Relaxed structures: Sr3Bi2Se6

A uniaxial stress strained Sr3Bi2Se6 along [1-100]. Positive strain is tensile. Indices refer to the conventional cell of the ordered crystal (R-3m). The atoms and the rest of the lattice relaxed, so that the only stress is the imposed one.

Sr3Bi2Se6 (R-3m), relaxed in r2SCAN+D3(BJ)-ATM:
{"group": "R-3m", "cell": {"a": 4.299, "c": 61.595}, "sites": [["Bi", "6c", 0, 0, 0.4538], ["Se", "6c", 0, 0, 0.0894], ["Se", "6c", 0, 0, 0.1892], ["Se", "6c", 0, 0, 0.3632], ["Sr", "3a", 0, 0, 0], ["Sr", "6c", 0, 0, 0.2736]]}

Sr3Bi2Se6 (R-3m), -0.5% uniaxial strain along [1-100], relaxed in r2SCAN+D3(BJ):
{"group": "C2/m", "cell": {"a": 7.401, "b": 4.3, "c": 20.652, "beta": 96.7}, "sites": [["Bi", "4i", 0.0461, 0.5, 0.6381], ["Se", "4i", 0.0894, 0, 0.2686], ["Se", "4i", 0.1369, 0.5, 0.9103], ["Se", "4i", 0.189, 0, 0.5668], ["Sr", "2a", 0, 0, 0], ["Sr", "4i", 0.2263, 0.5, 0.1795]]}

Sr3Bi2Se6 (R-3m), -0.5% uniaxial strain along [1-100], relaxed in rVV10:
{"group": "C2/m", "cell": {"a": 7.512, "b": 4.365, "c": 20.658, "beta": 96.8}, "sites": [["Bi", "4i", 0.0453, 0.5, 0.6353], ["Se", "4i", 0.0897, 0, 0.2695], ["Se", "4i", 0.1367, 0.5, 0.9099], ["Se", "4i", 0.1873, 0, 0.5617], ["Sr", "2a", 0, 0, 0], ["Sr", "4i", 0.2266, 0.5, 0.1803]]}

Sr3Bi2Se6 (R-3m), -0.5% uniaxial strain along [1-100], relaxed in r2SCAN+D3(BJ)-ATM:
{"group": "C2/m", "cell": {"a": 7.409, "b": 4.304, "c": 20.71, "beta": 96.69}, "sites": [["Bi", "4i", 0.0464, 0.5, 0.6388], ["Se", "4i", 0.0892, 0, 0.2681], ["Se", "4i", 0.1369, 0.5, 0.9104], ["Se", "4i", 0.1893, 0, 0.5677], ["Sr", "2a", 0, 0, 0], ["Sr", "4i", 0.2262, 0.5, 0.1792]]}

Sr3Bi2Se6 (R-3m), -1% uniaxial strain along [1-100], relaxed in r2SCAN+D3(BJ):
{"group": "C2/m", "cell": {"a": 7.364, "b": 4.305, "c": 20.678, "beta": 96.5}, "sites": [["Bi", "4i", 0.0463, 0.5, 0.6382], ["Se", "4i", 0.0892, 0, 0.2685], ["Se", "4i", 0.137, 0.5, 0.9103], ["Se", "4i", 0.1891, 0, 0.5668], ["Sr", "2a", 0, 0, 0], ["Sr", "4i", 0.2261, 0.5, 0.1794]]}

Sr3Bi2Se6 (R-3m), -1% uniaxial strain along [1-100], relaxed in rVV10:
{"group": "C2/m", "cell": {"a": 7.474, "b": 4.37, "c": 20.69, "beta": 96.6}, "sites": [["Bi", "4i", 0.0455, 0.5, 0.6354], ["Se", "4i", 0.0895, 0, 0.2694], ["Se", "4i", 0.1369, 0.5, 0.9099], ["Se", "4i", 0.1875, 0, 0.5618], ["Sr", "2a", 0, 0, 0], ["Sr", "4i", 0.2263, 0.5, 0.1802]]}

Sr3Bi2Se6 (R-3m), -1% uniaxial strain along [1-100], relaxed in r2SCAN+D3(BJ)-ATM:
{"group": "C2/m", "cell": {"a": 7.372, "b": 4.31, "c": 20.737, "beta": 96.48}, "sites": [["Bi", "4i", 0.0465, 0.5, 0.6389], ["Se", "4i", 0.089, 0, 0.268], ["Se", "4i", 0.137, 0.5, 0.9104], ["Se", "4i", 0.1895, 0, 0.5677], ["Sr", "2a", 0, 0, 0], ["Sr", "4i", 0.226, 0.5, 0.1791]]}

Sr3Bi2Se6 (R-3m), -1.5% uniaxial strain along [1-100], relaxed in r2SCAN+D3(BJ):
{"group": "C2/m", "cell": {"a": 7.327, "b": 4.311, "c": 20.706, "beta": 96.28}, "sites": [["Bi", "4i", 0.0465, 0.5, 0.6383], ["Se", "4i", 0.089, 0, 0.2685], ["Se", "4i", 0.1371, 0.5, 0.9103], ["Se", "4i", 0.1893, 0, 0.5668], ["Sr", "2a", 0, 0, 0], ["Sr", "4i", 0.2258, 0.5, 0.1794]]}

Sr3Bi2Se6 (R-3m), -1.5% uniaxial strain along [1-100], relaxed in rVV10:
{"group": "C2/m", "cell": {"a": 7.437, "b": 4.376, "c": 20.719, "beta": 96.39}, "sites": [["Bi", "4i", 0.0458, 0.5, 0.6355], ["Se", "4i", 0.0893, 0, 0.2694], ["Se", "4i", 0.137, 0.5, 0.91], ["Se", "4i", 0.1877, 0, 0.5618], ["Sr", "2a", 0, 0, 0], ["Sr", "4i", 0.2261, 0.5, 0.1801]]}

Sr3Bi2Se6 (R-3m), -1.5% uniaxial strain along [1-100], relaxed in r2SCAN+D3(BJ)-ATM:
{"group": "C2/m", "cell": {"a": 7.335, "b": 4.316, "c": 20.765, "beta": 96.27}, "sites": [["Bi", "4i", 0.0467, 0.5, 0.639], ["Se", "4i", 0.0888, 0, 0.268], ["Se", "4i", 0.1371, 0.5, 0.9105], ["Se", "4i", 0.1897, 0, 0.5677], ["Sr", "2a", 0, 0, 0], ["Sr", "4i", 0.2257, 0.5, 0.179]]}

Sr3Bi2Se6 (R-3m), -1.5% uniaxial strain along [1-100], other dimensions held, relaxed in r2SCAN+D3(BJ):
{"group": "C2/m", "cell": {"a": 7.327, "b": 4.295, "c": 20.616, "beta": 96.8}, "sites": [["Bi", "4i", 0.0434, 0.5, 0.6373], ["Se", "4i", 0.0911, 0, 0.2692], ["Se", "4i", 0.1363, 0.5, 0.9101], ["Se", "4i", 0.1852, 0, 0.5654], ["Sr", "2a", 0, 0, 0], ["Sr", "4i", 0.2273, 0.5, 0.1798]]}

Sr3Bi2Se6 (R-3m), -1.5% uniaxial strain along [1-100], other dimensions held, relaxed in rVV10:
{"group": "C2/m", "cell": {"a": 7.437, "b": 4.359, "c": 20.626, "beta": 96.9}, "sites": [["Bi", "4i", 0.0437, 0.5, 0.6349], ["Se", "4i", 0.0906, 0, 0.2699], ["Se", "4i", 0.1365, 0.5, 0.9098], ["Se", "4i", 0.1847, 0, 0.5608], ["Sr", "2a", 0, 0, 0], ["Sr", "4i", 0.227, 0.5, 0.1804]]}

Sr3Bi2Se6 (R-3m), -1.5% uniaxial strain along [1-100], other dimensions held, relaxed in r2SCAN+D3(BJ)-ATM:
{"group": "C2/m", "cell": {"a": 7.335, "b": 4.299, "c": 20.674, "beta": 96.79}, "sites": [["Bi", "4i", 0.0434, 0.5, 0.6379], ["Se", "4i", 0.0911, 0, 0.2688], ["Se", "4i", 0.1363, 0.5, 0.9102], ["Se", "4i", 0.1853, 0, 0.5662], ["Sr", "2a", 0, 0, 0], ["Sr", "4i", 0.2273, 0.5, 0.1796]]}
